Relaxed structures: I222 Ag2BaSnSe4(001) on I41/a CaWO4(001)

1 cell of Ag2BaSnSe4(001) on 2 of CaWO4(001), with [100] along [110]; the film is strained by +3.4% and −1.3% in the plane and −1.1% along its normal. The learned potential PET-MAD placed the film on the substrate, for up to three pairs of terminations. DFT then relaxed up to 6 Å on each side of the interface, with the rest of the substrate held and the rest of the film rigid, and the same atoms of each slab alone.

The interface (12 Ag, 6 Ba, 14 Ca, 56 O, 24 Se, 6 Sn and 14 W atoms), relaxed in r2SCAN+rVV10:
132
Lattice="5.2217 5.2217 0 -5.2217 5.2217 0 0 0 57.6" pbc="T T F"
O -0.893 1.166 6.824
O 0.888 4.069 6.824
O -0.893 6.388 6.824
O 0.888 9.291 6.824
W -0.005 0.004 7.809
Ca 2.607 2.612 7.833
W -0.005 5.226 7.809
Ca 2.607 7.833 7.833
O -1.293 4.314 8.708
O 3.929 4.314 8.708
O -3.935 6.133 8.711
O 1.287 6.133 8.711
O -1.254 1.751 9.622
O 1.252 3.473 9.625
O -1.254 6.973 9.622
O 1.252 8.695 9.625
W -0.001 2.611 10.572
Ca -2.612 5.222 10.563
Ca 2.609 5.222 10.563
W -0.001 7.832 10.572
O 0.816 1.363 11.551
O -0.818 3.86 11.551
O 0.816 6.584 11.551
O -0.818 9.082 11.551
O -3.429 3.871 12.436
O 1.793 3.87 12.436
O -1.793 6.573 12.436
O 3.429 6.573 12.436
Ca 0 0 13.414
W -2.611 2.611 13.414
W 2.611 2.611 13.414
Ca 0 5.222 13.414
O 1.351 1.793 14.392
O -1.351 3.429 14.392
O 1.351 7.014 14.392
O -1.351 8.651 14.392
O -3.871 4.404 15.251
O 1.351 4.404 15.251
O -1.351 6.04 15.251
O 3.87 6.04 15.251
Ca 0 2.611 16.228
W -2.611 5.222 16.228
W 2.611 5.222 16.228
Ca 0 7.833 16.228
O -1.793 3.962 17.206
O 3.429 3.962 17.206
O -3.429 6.481 17.206
O 1.793 6.481 17.206
O -0.818 1.26 18.065
O 0.818 3.962 18.065
O -0.818 6.481 18.065
O 0.818 9.184 18.065
W 0 0 19.043
Ca -2.611 2.611 19.043
Ca 2.611 2.611 19.043
W 0 5.222 19.043
O -1.26 4.404 20.021
O 3.962 4.403 20.021
O -3.962 6.04 20.021
O 1.26 6.04 20.021
O -1.248 1.771 20.853
O 1.254 3.43 20.884
O -1.219 7.02 20.908
O 1.217 8.666 20.888
W -0.005 2.594 21.839
Ca -2.602 5.238 21.861
Ca 2.609 5.199 21.869
W 0.007 7.845 21.911
O 0.878 1.389 22.823
O -0.841 3.851 22.797
O 0.911 6.599 22.843
O -0.893 9.067 22.881
O -3.558 3.908 23.617
O 3.505 6.512 23.639
O -1.656 6.556 23.679
O 1.784 3.939 23.822
W 2.527 7.786 24.496
Ca 0.025 0.085 24.621
Ca -0.027 5.154 24.632
W -2.491 7.851 24.644
O -1.545 3.415 25.493
O 1.588 1.735 25.617
O 1.362 6.998 25.57
O -1.32 8.601 25.759
Se -0.725 0.741 27.46
Se -0.418 5.227 27.575
Ag 2.029 5.701 27.741
Sn -0.639 2.957 28.683
Ba -0.814 8.207 28.671
Se -2.821 2.966 30.017
Se 1.406 2.904 30.198
Ag 1.892 5.568 30.615
Ag -3.311 5.506 31.241
Se 4.516 5.036 31.405
Se -0.713 6.072 31.404
Ba -0.737 2.94 32.825
Sn -0.736 8.163 32.825
Se 2.385 2.889 34.264
Ag -3.346 5.549 34.315
Se 1.364 8.21 34.265
Se -0.779 0.841 35.517
Se -0.696 5.039 35.515
Ag 1.873 5.552 35.459
Sn -0.736 2.941 36.955
Ba -0.737 8.161 36.955
Se -2.836 2.889 38.395
Se 1.364 2.988 38.395
Ag 1.875 5.549 38.444
Se 4.526 5.039 39.645
Ag -3.348 5.552 39.589
Se -0.779 6.062 39.647
Ba -0.737 2.94 41.085
Sn -0.736 8.163 41.085
Se 2.385 2.889 42.525
Se 1.364 8.21 42.525
Ag -3.346 5.549 42.575
Ag 1.873 5.552 43.719
Se -0.779 0.841 43.777
Se -0.696 5.039 43.775
Sn -0.736 2.941 45.215
Ba -0.737 8.161 45.215
Se -2.845 2.927 46.633
Se 1.372 2.948 46.634
Ag 1.878 5.547 46.798
Ag -3.349 5.548 47.644
Se 4.463 5.021 47.943
Se -0.721 6.079 47.937
Ba -0.736 2.938 49.197
Sn -0.742 8.159 49.461
Ag -3.349 5.551 50.572
Se 2.296 2.789 50.768
Se 1.447 8.32 50.761

The strained slab of I222 Ag2BaSnSe4(001) alone (12 Ag, 6 Ba, 24 Se and 6 Sn atoms), relaxed in r2SCAN+rVV10:
48
Lattice="5.2217 5.2217 0 -5.2217 5.2217 0 0 0 38.4" pbc="T T F"
Se -0.561 5.123 7.459
Se 4.349 5.977 7.46
Ag 1.894 5.551 7.688
Sn -0.718 2.94 8.757
Ba -0.716 8.161 9.001
Se 1.37 2.924 10.262
Se -2.802 2.96 10.266
Ag 1.894 5.553 10.603
Ag -3.326 5.554 11.41
Se 4.513 5.046 11.598
Se -0.721 6.058 11.6
Ba -0.714 2.941 13.008
Sn -0.714 8.164 13.008
Se 2.408 2.89 14.447
Se 1.387 8.211 14.448
Ag -3.324 5.55 14.497
Ag 1.896 5.553 15.642
Se -0.756 0.842 15.7
Se -0.673 5.04 15.697
Sn -0.714 2.942 17.138
Ba -0.714 8.162 17.138
Se -2.814 2.89 18.577
Se 1.387 2.989 18.578
Ag 1.898 5.55 18.627
Se 4.548 5.04 19.827
Ag -3.326 5.553 19.772
Se -0.756 6.063 19.83
Ba -0.714 2.941 21.268
Sn -0.714 8.164 21.268
Se 2.408 2.89 22.707
Se 1.387 8.211 22.708
Ag -3.324 5.55 22.757
Ag 1.896 5.553 23.902
Se -0.756 0.842 23.96
Se -0.673 5.04 23.957
Sn -0.714 2.942 25.398
Ba -0.714 8.162 25.398
Se -2.823 2.928 26.816
Se 1.394 2.949 26.817
Ag 1.9 5.548 26.981
Ag -3.327 5.549 27.826
Se 4.485 5.022 28.126
Se -0.698 6.08 28.12
Ba -0.714 2.939 29.38
Sn -0.719 8.16 29.643
Ag -3.327 5.552 30.754
Se 1.469 8.321 30.944
Se 2.319 2.79 30.951
